Relaxed surfaces of N9Ni26Zn8 (Amm2)

Miller indices refer to the conventional cell with roughly a = 3.7 Å, b = 3.7 Å, c = 63.7 Å. A slab's termination, or an adsorbate's site, needn't be the most stable one. Unless it was free, the lattice is the bulk crystal's, which may come from another functional.

A (001) slab (9 N, 26 Ni and 8 Zn atoms), relaxed in RPBE with the first 33 atoms held:
43
Lattice="3.7811 0 0 0 3.8068 0 0 0 44.5792" pbc="T T F"
Ni 0 0 10.933
N 1.891 0 10.901
Ni 1.891 1.903 10.95
Ni 1.891 0 12.82
Zn 0 1.903 12.836
Ni 0 0 14.721
N 1.891 0 14.727
Ni 1.891 1.903 14.722
Ni 1.891 0 16.626
Zn 0 1.903 16.628
Ni 0 0 18.528
N 1.891 0 18.53
Ni 1.891 1.903 18.529
Ni 1.891 0 20.43
Zn 0 1.903 20.431
Ni 0 0 22.332
N 1.891 0 22.332
Ni 1.891 1.903 22.332
Ni 1.891 0 24.234
Zn 0 1.903 24.234
Ni 0 0 26.134
N 1.891 0 26.135
Ni 1.891 1.903 26.135
Ni 1.891 0 28.037
Zn 0 1.903 28.035
Ni 0 0 29.938
N 1.891 0 29.937
Ni 1.891 1.903 29.937
Ni 1.891 0 31.839
Zn 0 1.903 31.842
Ni 0 0 33.738
N 1.891 0 33.737
Ni 1.891 1.903 33.76
N 0 1.903 6.913
Ni 0 0 7.148
Ni 1.891 1.903 7.139
Ni 1.891 0 9.027
Zn 0 1.903 9.089
Zn 0 1.903 35.643
Ni 1.891 0 35.65
Ni 0 0 37.438
Ni 1.891 1.903 37.432
N 1.891 0 37.592

A (001) slab with CO2H added as an adsorbate (1 C, 1 H, 18 N, 52 Ni, 2 O and 16 Zn atoms), relaxed in RPBE with the first 76 atoms held:
90
Lattice="3.7811 3.8068 0 -3.7811 3.8068 0 0 0 44.5792" pbc="T T F"
N -1.891 3.807 5.737
N 1.891 3.807 5.737
Ni 0 0 5.891
Ni -1.891 1.903 5.897
Ni 1.891 1.903 5.897
Ni 0 3.807 5.891
Zn 0 1.903 7.686
Ni -1.891 3.807 7.679
Ni 1.891 3.807 7.679
Zn 0 5.71 7.686
Ni 0 0 9.592
Ni -1.891 1.903 9.569
Ni 1.891 1.903 9.569
N -1.891 3.807 9.592
Ni 0 3.807 9.592
N 1.891 3.807 9.592
Zn 0 1.903 11.487
Ni -1.891 3.807 11.49
Ni 1.891 3.807 11.49
Zn 0 5.71 11.487
Ni 0 0 13.392
Ni -1.891 1.903 13.392
Ni 1.891 1.903 13.392
N -1.891 3.807 13.392
Ni 0 3.807 13.392
N 1.891 3.807 13.392
Zn 0 1.903 15.294
Ni -1.891 3.807 15.293
Ni 1.891 3.807 15.293
Zn 0 5.71 15.294
Ni 0 0 17.195
Ni -1.891 1.903 17.194
Ni 1.891 1.903 17.194
N -1.891 3.807 17.194
Ni 0 3.807 17.195
N 1.891 3.807 17.194
Zn 0 1.903 19.096
Ni -1.891 3.807 19.095
Ni 1.891 3.807 19.095
Zn 0 5.71 19.096
Ni 0 0 20.997
Ni -1.891 1.903 20.998
Ni 1.891 1.903 20.998
N -1.891 3.807 20.997
Ni 0 3.807 20.997
N 1.891 3.807 20.997
Zn 0 1.903 22.899
Ni -1.891 3.807 22.899
Ni 1.891 3.807 22.899
Zn 0 5.71 22.899
Ni 0 0 24.801
Ni -1.891 1.903 24.8
Ni 1.891 1.903 24.8
N -1.891 3.807 24.799
Ni 0 3.807 24.801
N 1.891 3.807 24.799
Zn 0 1.903 26.701
Ni -1.891 3.807 26.703
Ni 1.891 3.807 26.703
Zn 0 5.71 26.701
Ni 0 0 28.608
Ni -1.891 1.903 28.608
Ni 1.891 1.903 28.608
N -1.891 3.807 28.603
Ni 0 3.807 28.608
N 1.891 3.807 28.603
Zn 0 1.903 30.493
Ni -1.891 3.807 30.509
Ni 1.891 3.807 30.509
Zn 0 5.71 30.493
Ni 0 0 32.396
Ni -1.891 1.903 32.379
Ni 1.891 1.903 32.379
N -1.891 3.807 32.428
Ni 0 3.807 32.396
N 1.891 3.807 32.428
Zn 0 5.709 34.21
Zn 0 1.9 34.265
Ni -1.89 3.802 34.304
Ni 1.89 3.802 34.304
Ni 0 3.812 36.17
Ni -1.874 5.703 36.178
Ni 1.874 5.703 36.178
Ni 0 7.587 36.176
N 0 5.699 36.368
N 0 1.899 36.88
C 0 1.817 38.307
O 0 0.775 38.948
O 0 3.055 38.889
H 0 2.903 39.854

A (001) slab with CO2H added as an adsorbate (1 C, 1 H, 18 N, 52 Ni, 2 O and 16 Zn atoms), relaxed in RPBE with the first 76 atoms held:
90
Lattice="3.7811 3.8068 0 -3.7811 3.8068 0 0 0 44.5792" pbc="T T F"
N -1.891 3.807 5.737
N 1.891 3.807 5.737
Ni 0 0 5.891
Ni -1.891 1.903 5.897
Ni 1.891 1.903 5.897
Ni 0 3.807 5.891
Zn 0 1.903 7.686
Ni -1.891 3.807 7.679
Ni 1.891 3.807 7.679
Zn 0 5.71 7.686
Ni 0 0 9.592
Ni -1.891 1.903 9.569
Ni 1.891 1.903 9.569
N -1.891 3.807 9.592
Ni 0 3.807 9.592
N 1.891 3.807 9.592
Zn 0 1.903 11.487
Ni -1.891 3.807 11.49
Ni 1.891 3.807 11.49
Zn 0 5.71 11.487
Ni 0 0 13.392
Ni -1.891 1.903 13.392
Ni 1.891 1.903 13.392
N -1.891 3.807 13.392
Ni 0 3.807 13.392
N 1.891 3.807 13.392
Zn 0 1.903 15.294
Ni -1.891 3.807 15.293
Ni 1.891 3.807 15.293
Zn 0 5.71 15.294
Ni 0 0 17.195
Ni -1.891 1.903 17.194
Ni 1.891 1.903 17.194
N -1.891 3.807 17.194
Ni 0 3.807 17.195
N 1.891 3.807 17.194
Zn 0 1.903 19.096
Ni -1.891 3.807 19.095
Ni 1.891 3.807 19.095
Zn 0 5.71 19.096
Ni 0 0 20.997
Ni -1.891 1.903 20.998
Ni 1.891 1.903 20.998
N -1.891 3.807 20.997
Ni 0 3.807 20.997
N 1.891 3.807 20.997
Zn 0 1.903 22.899
Ni -1.891 3.807 22.899
Ni 1.891 3.807 22.899
Zn 0 5.71 22.899
Ni 0 0 24.801
Ni -1.891 1.903 24.8
Ni 1.891 1.903 24.8
N -1.891 3.807 24.799
Ni 0 3.807 24.801
N 1.891 3.807 24.799
Zn 0 1.903 26.701
Ni -1.891 3.807 26.703
Ni 1.891 3.807 26.703
Zn 0 5.71 26.701
Ni 0 0 28.608
Ni -1.891 1.903 28.608
Ni 1.891 1.903 28.608
N -1.891 3.807 28.603
Ni 0 3.807 28.608
N 1.891 3.807 28.603
Zn 0 1.903 30.493
Ni -1.891 3.807 30.509
Ni 1.891 3.807 30.509
Zn 0 5.71 30.493
Ni 0 0 32.396
Ni -1.891 1.903 32.379
Ni 1.891 1.903 32.379
N -1.891 3.807 32.428
Ni 0 3.807 32.396
N 1.891 3.807 32.428
Zn 0 5.718 34.211
Zn 0 1.892 34.266
Ni -1.899 3.805 34.302
Ni 1.899 3.805 34.302
Ni 0 3.826 36.155
Ni -1.877 5.715 36.175
Ni 1.877 5.715 36.175
Ni 0 7.597 36.199
N 0 5.701 36.372
N 0 1.948 36.868
C 0 1.706 38.295
H 0 3.6 38.61
O 0 0.563 38.733
O 0 2.766 39.125

A (001) slab (18 N, 52 Ni and 16 Zn atoms), relaxed in RPBE with the first 76 atoms held:
86
Lattice="3.7811 3.8068 0 -3.7811 3.8068 0 0 0 44.5792" pbc="T T F"
N -1.891 3.807 5.737
N 1.891 3.807 5.737
Ni 0 0 5.891
Ni -1.891 1.903 5.897
Ni 1.891 1.903 5.897
Ni 0 3.807 5.891
Zn 0 1.903 7.686
Ni -1.891 3.807 7.679
Ni 1.891 3.807 7.679
Zn 0 5.71 7.686
Ni 0 0 9.592
Ni -1.891 1.903 9.569
Ni 1.891 1.903 9.569
N -1.891 3.807 9.592
Ni 0 3.807 9.592
N 1.891 3.807 9.592
Zn 0 1.903 11.487
Ni -1.891 3.807 11.49
Ni 1.891 3.807 11.49
Zn 0 5.71 11.487
Ni 0 0 13.392
Ni -1.891 1.903 13.392
Ni 1.891 1.903 13.392
N -1.891 3.807 13.392
Ni 0 3.807 13.392
N 1.891 3.807 13.392
Zn 0 1.903 15.294
Ni -1.891 3.807 15.293
Ni 1.891 3.807 15.293
Zn 0 5.71 15.294
Ni 0 0 17.195
Ni -1.891 1.903 17.194
Ni 1.891 1.903 17.194
N -1.891 3.807 17.194
Ni 0 3.807 17.195
N 1.891 3.807 17.194
Zn 0 1.903 19.096
Ni -1.891 3.807 19.095
Ni 1.891 3.807 19.095
Zn 0 5.71 19.096
Ni 0 0 20.997
Ni -1.891 1.903 20.998
Ni 1.891 1.903 20.998
N -1.891 3.807 20.997
Ni 0 3.807 20.997
N 1.891 3.807 20.997
Zn 0 1.903 22.899
Ni -1.891 3.807 22.899
Ni 1.891 3.807 22.899
Zn 0 5.71 22.899
Ni 0 0 24.801
Ni -1.891 1.903 24.8
Ni 1.891 1.903 24.8
N -1.891 3.807 24.799
Ni 0 3.807 24.801
N 1.891 3.807 24.799
Zn 0 1.903 26.701
Ni -1.891 3.807 26.703
Ni 1.891 3.807 26.703
Zn 0 5.71 26.701
Ni 0 0 28.608
Ni -1.891 1.903 28.608
Ni 1.891 1.903 28.608
N -1.891 3.807 28.603
Ni 0 3.807 28.608
N 1.891 3.807 28.603
Zn 0 1.903 30.493
Ni -1.891 3.807 30.509
Ni 1.891 3.807 30.509
Zn 0 5.71 30.493
Ni 0 0 32.396
Ni -1.891 1.903 32.379
Ni 1.891 1.903 32.379
N -1.891 3.807 32.428
Ni 0 3.807 32.396
N 1.891 3.807 32.428
Zn 0 1.903 34.235
Zn 0 5.71 34.232
Ni -1.891 3.807 34.3
Ni 1.891 3.807 34.3
Ni 0 0 36.179
Ni -1.89 1.903 36.186
Ni 1.89 1.903 36.186
Ni 0 3.806 36.178
N 0 1.903 36.412
N 0 5.71 36.405

A (001) slab with CO2H added as an adsorbate (1 C, 1 H, 18 N, 52 Ni, 2 O and 16 Zn atoms), relaxed in RPBE with the first 76 atoms held:
90
Lattice="3.7811 3.8068 0 -3.7811 3.8068 0 0 0 44.5792" pbc="T T F"
N 0 1.903 5.663
N 0 5.71 5.663
Ni 0 0 5.898
Ni -1.891 1.903 5.889
Ni 1.891 1.903 5.889
Ni 0 3.807 5.898
Zn 0 1.903 7.839
Ni -1.891 3.807 7.777
Ni 1.891 3.807 7.777
Zn 0 5.71 7.839
Ni 0 0 9.683
Ni -1.891 1.903 9.7
Ni 1.891 1.903 9.7
N -1.891 3.807 9.651
Ni 0 3.807 9.683
N 1.891 3.807 9.651
Zn 0 1.903 11.586
Ni -1.891 3.807 11.57
Ni 1.891 3.807 11.57
Zn 0 5.71 11.586
Ni 0 0 13.471
Ni -1.891 1.903 13.472
Ni 1.891 1.903 13.472
N -1.891 3.807 13.477
Ni 0 3.807 13.471
N 1.891 3.807 13.477
Zn 0 1.903 15.378
Ni -1.891 3.807 15.376
Ni 1.891 3.807 15.376
Zn 0 5.71 15.378
Ni 0 0 17.278
Ni -1.891 1.903 17.279
Ni 1.891 1.903 17.279
N -1.891 3.807 17.28
Ni 0 3.807 17.278
N 1.891 3.807 17.28
Zn 0 1.903 19.181
Ni -1.891 3.807 19.18
Ni 1.891 3.807 19.18
Zn 0 5.71 19.181
Ni 0 0 21.082
Ni -1.891 1.903 21.082
Ni 1.891 1.903 21.082
N -1.891 3.807 21.082
Ni 0 3.807 21.082
N 1.891 3.807 21.082
Zn 0 1.903 22.984
Ni -1.891 3.807 22.984
Ni 1.891 3.807 22.984
Zn 0 5.71 22.984
Ni 0 0 24.884
Ni -1.891 1.903 24.885
Ni 1.891 1.903 24.885
N -1.891 3.807 24.885
Ni 0 3.807 24.884
N 1.891 3.807 24.885
Zn 0 1.903 26.785
Ni -1.891 3.807 26.787
Ni 1.891 3.807 26.787
Zn 0 5.71 26.785
Ni 0 0 28.688
Ni -1.891 1.903 28.687
Ni 1.891 1.903 28.687
N -1.891 3.807 28.687
Ni 0 3.807 28.688
N 1.891 3.807 28.687
Zn 0 1.903 30.592
Ni -1.891 3.807 30.589
Ni 1.891 3.807 30.589
Zn 0 5.71 30.592
Ni 0 0 32.488
Ni -1.891 1.903 32.51
Ni 1.891 1.903 32.51
N -1.891 3.807 32.487
Ni 0 3.807 32.488
N 1.891 3.807 32.487
Zn 0.015 1.914 34.398
Ni 1.807 3.732 34.424
Ni -1.812 3.878 34.416
Zn -0.008 5.707 34.396
Ni 0.005 0.014 36.09
Ni -1.876 1.91 36.091
N -1.905 3.79 36.283
N 1.92 3.841 36.294
Ni -1.863 5.72 36.436
Ni 0.007 3.841 36.453
O -0.018 4.078 38.447
O -1.638 5.698 38.435
C -0.831 4.889 38.985
H -0.833 4.894 40.095

A (001) slab with CO2H added as an adsorbate (1 C, 1 H, 18 N, 52 Ni, 2 O and 16 Zn atoms), relaxed in RPBE with the first 76 atoms held:
90
Lattice="3.7811 3.8068 0 -3.7811 3.8068 0 0 0 44.5792" pbc="T T F"
N -1.891 3.807 5.737
N 1.891 3.807 5.737
Ni 0 0 5.891
Ni -1.891 1.903 5.897
Ni 1.891 1.903 5.897
Ni 0 3.807 5.891
Zn 0 1.903 7.686
Ni -1.891 3.807 7.679
Ni 1.891 3.807 7.679
Zn 0 5.71 7.686
Ni 0 0 9.592
Ni -1.891 1.903 9.569
Ni 1.891 1.903 9.569
N -1.891 3.807 9.592
Ni 0 3.807 9.592
N 1.891 3.807 9.592
Zn 0 1.903 11.487
Ni -1.891 3.807 11.49
Ni 1.891 3.807 11.49
Zn 0 5.71 11.487
Ni 0 0 13.392
Ni -1.891 1.903 13.392
Ni 1.891 1.903 13.392
N -1.891 3.807 13.392
Ni 0 3.807 13.392
N 1.891 3.807 13.392
Zn 0 1.903 15.294
Ni -1.891 3.807 15.293
Ni 1.891 3.807 15.293
Zn 0 5.71 15.294
Ni 0 0 17.195
Ni -1.891 1.903 17.194
Ni 1.891 1.903 17.194
N -1.891 3.807 17.194
Ni 0 3.807 17.195
N 1.891 3.807 17.194
Zn 0 1.903 19.096
Ni -1.891 3.807 19.095
Ni 1.891 3.807 19.095
Zn 0 5.71 19.096
Ni 0 0 20.997
Ni -1.891 1.903 20.998
Ni 1.891 1.903 20.998
N -1.891 3.807 20.997
Ni 0 3.807 20.997
N 1.891 3.807 20.997
Zn 0 1.903 22.899
Ni -1.891 3.807 22.899
Ni 1.891 3.807 22.899
Zn 0 5.71 22.899
Ni 0 0 24.801
Ni -1.891 1.903 24.8
Ni 1.891 1.903 24.8
N -1.891 3.807 24.799
Ni 0 3.807 24.801
N 1.891 3.807 24.799
Zn 0 1.903 26.701
Ni -1.891 3.807 26.703
Ni 1.891 3.807 26.703
Zn 0 5.71 26.701
Ni 0 0 28.608
Ni -1.891 1.903 28.608
Ni 1.891 1.903 28.608
N -1.891 3.807 28.603
Ni 0 3.807 28.608
N 1.891 3.807 28.603
Zn 0 1.903 30.493
Ni -1.891 3.807 30.509
Ni 1.891 3.807 30.509
Zn 0 5.71 30.493
Ni 0 0 32.396
Ni -1.891 1.903 32.379
Ni 1.891 1.903 32.379
N -1.891 3.807 32.428
Ni 0 3.807 32.396
N 1.891 3.807 32.428
Zn 0.022 1.923 34.212
Zn -0.03 5.684 34.203
Ni -1.848 3.846 34.316
Ni 1.856 3.777 34.295
Ni 1.846 5.719 36.08
Ni 0.01 7.57 36.076
N -0.087 1.815 36.312
N -0.004 5.711 36.32
Ni -0.072 3.762 36.391
Ni -1.937 5.643 36.4
O 1.865 2.162 38.411
O 0.249 3.78 38.4
C 1.063 2.981 38.948
H 1.085 3.01 40.058
